Relaxed point defects in GdGaO3 (Pnma)

Each is one defect in a periodic cell, named by the atoms that it adds and removes. Nearby atoms may have rearranged, and its site needn't be the most stable one. Unless it was free, the lattice is the bulk crystal's, which may come from another functional.

One interstitial O atom (Ga12Gd12O37), relaxed in r2SCAN with the lattice free:
61
Lattice="-0.0307 -7.6333 -0.0049 -5.5826 -0.0257 -5.3077 5.5954 -15.2512 -10.7028" pbc="T T T"
O 0.17 -17.163 -15.474
Gd 0.369 -13.444 -13.455
Gd -0.385 -17.112 -13.25
O 2.635 -20.914 -12.858
O 1.591 -18.154 -12.551
O 0.516 -19.056 -12.327
O 1.11 -15.536 -12.337
O 4.014 -18.632 -11.806
O 3.936 -15.599 -11.793
O -1.705 -15.684 -11.747
O -1.842 -11.159 -11.632
O -0.254 -13.412 -11.141
Gd 2.551 -17.08 -10.705
Ga -0.018 -15.272 -10.69
Gd -2.503 -13.375 -10.603
Gd 3.152 -13.338 -10.616
Ga -0.115 -11.467 -10.543
O 0.183 -17.189 -10.226
O 1.651 -11.831 -9.671
O 1.685 -14.907 -9.644
O 4.382 -19.493 -9.146
O -1.135 -14.941 -9.059
O 4.442 -14.921 -9.118
O -1.153 -11.84 -9.002
O 2.919 -17.185 -8.487
O -2.657 -9.553 -8.521
Gd 0.324 -13.393 -8.112
Ga 2.754 -15.257 -8.015
Ga -2.827 -11.455 -7.991
Ga 2.779 -11.463 -8.023
Ga -2.784 -7.644 -8.011
Gd -0.368 -9.529 -7.933
O 2.588 -13.37 -7.531
O -2.94 -5.743 -7.495
O 1.067 -11.077 -6.996
O 1.107 -8.006 -6.966
O -4.47 -8.013 -6.919
O -4.439 -3.459 -6.919
O -1.701 -11.064 -6.4
O -1.683 -8.026 -6.406
O -0.157 -5.729 -5.901
Gd 2.409 -9.536 -5.457
Ga -0.009 -11.455 -5.391
Gd -3.159 -9.546 -5.437
Ga -5.597 -7.648 -5.328
Ga -0.013 -7.621 -5.349
Gd -2.445 -5.73 -5.275
Ga -5.585 -3.831 -5.302
O 0.166 -9.533 -4.867
O 1.635 -11.83 -4.281
O -3.913 -7.249 -4.274
O 1.66 -7.24 -4.28
O -3.896 -4.206 -4.27
O -1.107 -7.176 -3.757
O -1.056 -4.227 -3.789
O -2.42 -1.843 -3.314
Ga -2.607 -3.827 -2.774
Ga -2.77 -7.627 -2.702
Gd 0.369 -5.717 -2.745
Gd -0.286 -9.513 -2.623
O -0.172 -5.723 -0.505
